Relaxed crystal structures

LuAgPb (P63mc), relaxed in r2SCAN:
{"group": "P6_3mc", "cell": {"a": 4.729, "c": 7.402}, "sites": [["Lu", "2a", 0, 0, 0], ["Ag", "2b", "1/3", "2/3", 0.175], ["Pb", "2b", "1/3", "2/3", 0.7787]]}

LuAgPb (F-43m), relaxed in r2SCAN:
{"group": "F-43m", "cell": {"a": 6.712}, "sites": [["Lu", "4b", 0.5, 0.5, 0.5], ["Ag", "4c", 0.25, 0.25, 0.25], ["Pb", "4a", 0, 0, 0]]}

LaAgPb (F-43m), relaxed in r2SCAN:
{"group": "F-43m", "cell": {"a": 7.05}, "sites": [["La", "4b", 0.5, 0.5, 0.5], ["Ag", "4c", 0.25, 0.25, 0.25], ["Pb", "4a", 0, 0, 0]]}

AcAgPb (P63mc), relaxed in r2SCAN:
{"group": "P6_3mc", "cell": {"a": 4.96, "c": 8.474}, "sites": [["Ac", "2a", 0, 0, 0], ["Ag", "2b", "1/3", "2/3", 0.2166], ["Pb", "2b", "1/3", "2/3", 0.7767]]}

AcAgSn (P63/mmc), relaxed in r2SCAN:
{"group": "P6_3/mmc", "cell": {"a": 4.839, "c": 8.734}, "sites": [["Ac", "2a", 0, 0, 0], ["Ag", "2c", "1/3", "2/3", 0.25], ["Sn", "2d", "1/3", "2/3", 0.75]]}

AcCuPb (P63/mmc), relaxed in r2SCAN:
{"group": "P6_3/mmc", "cell": {"a": 4.707, "c": 8.822}, "sites": [["Ac", "2a", 0, 0, 0], ["Cu", "2c", "1/3", "2/3", 0.25], ["Pb", "2d", "1/3", "2/3", 0.75]]}
